Relaxed structures: Fm-3m Al(110) on I4/mmm La2BiO2(103)

10 cells of Al(110) on 3 of La2BiO2(103), with [3-3-2] along [3-1-1]; the film is strained by +2.3% and −0.8% in the plane and −0.2% along its normal. The learned potential PET-MAD placed the film on the substrate, for up to three pairs of terminations. DFT then relaxed up to 6 Å on each side of the interface, with the rest of the substrate held and the rest of the film rigid, and the same atoms of each slab alone.

The interface (Al90Bi12La24O24), relaxed in r2SCAN+rVV10:
150
Lattice="2.0289 9.325 0 -12.1734 0 0 0 0 38.4" pbc="T T F"
O -8.12 3.772 7.312
O -4.062 3.772 7.312
O -0.004 3.772 7.312
La -10.15 4.711 7.967
La -6.093 4.711 7.967
La -2.035 4.711 7.967
La -8.122 1.605 8.189
La -4.064 1.605 8.189
La -0.007 1.605 8.189
Bi -8.123 7.672 8.386
Bi -4.066 7.672 8.386
Bi -0.008 7.672 8.386
O -10.149 2.516 8.847
O -6.091 2.516 8.847
O -2.033 2.516 8.847
O -8.118 1.395 10.461
O -4.06 1.395 10.461
O -0.002 1.395 10.461
Bi -8.121 5.486 10.951
Bi -4.064 5.486 10.951
Bi -0.006 5.486 10.951
La -10.149 8.441 11.227
La -6.091 8.441 11.227
La -2.034 8.441 11.227
La -10.15 2.298 11.287
La -6.092 2.298 11.287
La -2.034 2.298 11.287
O -10.146 0.076 12
O -6.089 0.076 12
O -2.031 0.076 12
O -10.149 7.995 13.528
O -6.078 8.001 13.544
O -2.022 8.01 13.546
Bi -8.086 2.713 14.203
Bi -0.039 2.76 14.152
La -10.151 5.707 14.155
La -6.072 5.706 14.168
La -2.004 5.724 14.182
Bi -4.07 2.709 14.261
La -8.119 8.919 14.319
La 0.006 8.946 14.336
La -4.055 8.957 14.324
O -8.116 6.606 14.978
O -4.04 6.641 14.997
O 0.005 6.631 15.035
O -10.16 5.127 16.501
O -6.094 5.224 16.525
O -1.983 5.222 16.566
La -10.195 2.803 17.028
La -6.147 2.977 17.224
La -2.151 2.986 17.193
Bi 1.997 9.183 17.165
La -8.105 6.147 17.259
La 0.099 6.137 17.32
La -4.003 6.28 17.273
Bi -6.056 9.189 17.326
Bi -4.035 0.003 17.375
O -0.011 3.432 18.1
O -8.231 3.767 18.109
O -4.184 4.076 18.187
Al -0.231 2.949 19.842
Al -8.101 0.849 19.944
Al -8.595 3.74 19.877
Al -4.667 4.37 19.915
Al -1.676 8.168 19.948
Al -9.919 9.288 19.866
Al -4.263 1.542 19.99
Al -5.574 7.388 19.961
Al -1.143 5.539 20.218
Al -9.405 6.488 20.151
Al -1.971 0.851 21.204
Al -10.311 1.851 21.162
Al -6.438 2.677 21.18
Al -2.572 3.521 21.314
Al -10.932 4.618 21.348
Al -7.048 5.487 21.262
Al -3.364 6.405 21.325
Al 0.567 7.419 21.328
Al -7.74 8.35 21.305
Al -3.891 9.17 21.316
Al -8.696 3.637 22.727
Al -4.875 4.522 22.74
Al -9.938 9.275 22.746
Al -8.125 0.867 22.762
Al -4.278 1.748 22.775
Al -0.38 2.709 22.75
Al -1.046 5.515 22.83
Al -9.32 6.446 22.8
Al -5.526 7.337 22.769
Al -1.645 8.288 22.767
Al -2.039 0.831 24.148
Al -7.112 5.488 24.144
Al -7.719 8.313 24.146
Al -10.351 1.785 24.162
Al -6.504 2.705 24.16
Al -2.655 3.631 24.163
Al -10.961 4.576 24.156
Al -3.279 6.419 24.164
Al 0.601 7.378 24.155
Al -3.875 9.216 24.151
Al -8.131 0.839 25.585
Al -4.276 1.772 25.585
Al -0.421 2.704 25.585
Al -8.739 3.637 25.585
Al -4.885 4.569 25.585
Al -1.03 5.502 25.585
Al -9.348 6.434 25.585
Al -5.493 7.367 25.585
Al -1.638 8.299 25.585
Al -9.957 9.232 25.585
Al -2.046 0.836 27.015
Al -10.364 1.768 27.015
Al -6.51 2.701 27.015
Al -2.655 3.633 27.015
Al -10.973 4.566 27.015
Al -7.118 5.498 27.015
Al -3.263 6.431 27.015
Al 0.592 7.363 27.015
Al -7.727 8.296 27.015
Al -3.872 9.228 27.015
Al -8.132 0.833 28.383
Al -4.277 1.766 28.383
Al -0.422 2.698 28.383
Al -8.74 3.631 28.383
Al -4.886 4.563 28.383
Al -1.031 5.496 28.383
Al -9.349 6.428 28.383
Al -5.494 7.361 28.383
Al -1.639 8.293 28.383
Al -9.958 9.226 28.383
Al -2.045 0.828 29.847
Al -10.363 1.761 29.847
Al -6.508 2.693 29.847
Al -2.653 3.626 29.847
Al -10.972 4.558 29.847
Al -7.117 5.491 29.847
Al -3.262 6.423 29.847
Al 0.593 7.356 29.847
Al -7.725 8.288 29.847
Al -3.87 9.221 29.847
Al -8.13 0.827 31.152
Al -4.276 1.76 31.152
Al -0.421 2.692 31.152
Al -8.739 3.625 31.152
Al -4.884 4.557 31.152
Al -1.029 5.49 31.152
Al -9.348 6.422 31.152
Al -5.493 7.355 31.152
Al -1.638 8.287 31.152
Al -9.957 9.22 31.152

The strained slab of Fm-3m Al(110) alone (Al90), relaxed in r2SCAN+rVV10:
90
Lattice="2.0289 9.325 0 -12.1734 0 0 0 0 25.6" pbc="T T F"
Al -8.085 0.871 7.136
Al -4.23 1.803 7.136
Al -0.375 2.736 7.136
Al -8.693 3.668 7.136
Al -4.838 4.601 7.136
Al -0.984 5.533 7.136
Al -9.302 6.466 7.136
Al -5.447 7.398 7.136
Al -1.592 8.331 7.136
Al -9.911 9.263 7.136
Al -1.998 0.871 8.467
Al -10.316 1.804 8.467
Al -6.462 2.736 8.467
Al -2.607 3.669 8.467
Al -10.925 4.601 8.467
Al -7.07 5.534 8.467
Al -3.215 6.466 8.467
Al 0.64 7.399 8.467
Al -7.679 8.331 8.467
Al -3.824 9.264 8.467
Al -8.084 0.872 9.929
Al -4.229 1.805 9.929
Al -0.375 2.737 9.929
Al -8.693 3.67 9.929
Al -4.838 4.602 9.929
Al -0.983 5.535 9.929
Al -9.302 6.467 9.929
Al -5.447 7.4 9.929
Al -1.592 8.332 9.929
Al -9.91 9.265 9.929
Al -1.997 0.873 11.339
Al -10.316 1.806 11.339
Al -6.461 2.738 11.339
Al -2.606 3.671 11.339
Al -10.924 4.603 11.339
Al -7.07 5.536 11.339
Al -3.215 6.468 11.339
Al 0.64 7.401 11.339
Al -7.678 8.334 11.339
Al -3.823 9.266 11.339
Al -8.084 0.875 12.795
Al -4.229 1.808 12.795
Al -0.374 2.74 12.795
Al -8.693 3.673 12.795
Al -4.838 4.605 12.795
Al -0.983 5.538 12.795
Al -9.301 6.47 12.795
Al -5.446 7.403 12.795
Al -1.592 8.335 12.795
Al -9.91 9.268 12.795
Al -1.999 0.872 14.225
Al -10.318 1.805 14.225
Al -6.463 2.737 14.225
Al -2.608 3.67 14.225
Al -10.926 4.602 14.225
Al -7.071 5.535 14.225
Al -3.216 6.467 14.225
Al 0.638 7.4 14.225
Al -7.68 8.332 14.225
Al -3.825 9.265 14.225
Al -8.085 0.87 15.593
Al -4.23 1.802 15.593
Al -0.375 2.735 15.593
Al -8.694 3.667 15.593
Al -4.839 4.6 15.593
Al -0.984 5.532 15.593
Al -9.302 6.465 15.593
Al -5.447 7.397 15.593
Al -1.592 8.33 15.593
Al -9.911 9.262 15.593
Al -1.998 0.865 17.057
Al -10.316 1.797 17.057
Al -6.461 2.73 17.057
Al -2.606 3.662 17.057
Al -10.925 4.595 17.057
Al -7.07 5.527 17.057
Al -3.215 6.46 17.057
Al 0.64 7.392 17.057
Al -7.679 8.325 17.057
Al -3.824 9.257 17.057
Al -8.084 0.864 18.362
Al -4.229 1.796 18.362
Al -0.374 2.729 18.362
Al -8.692 3.661 18.362
Al -4.837 4.594 18.362
Al -0.983 5.526 18.362
Al -9.301 6.459 18.362
Al -5.446 7.391 18.362
Al -1.591 8.324 18.362
Al -9.91 9.256 18.362
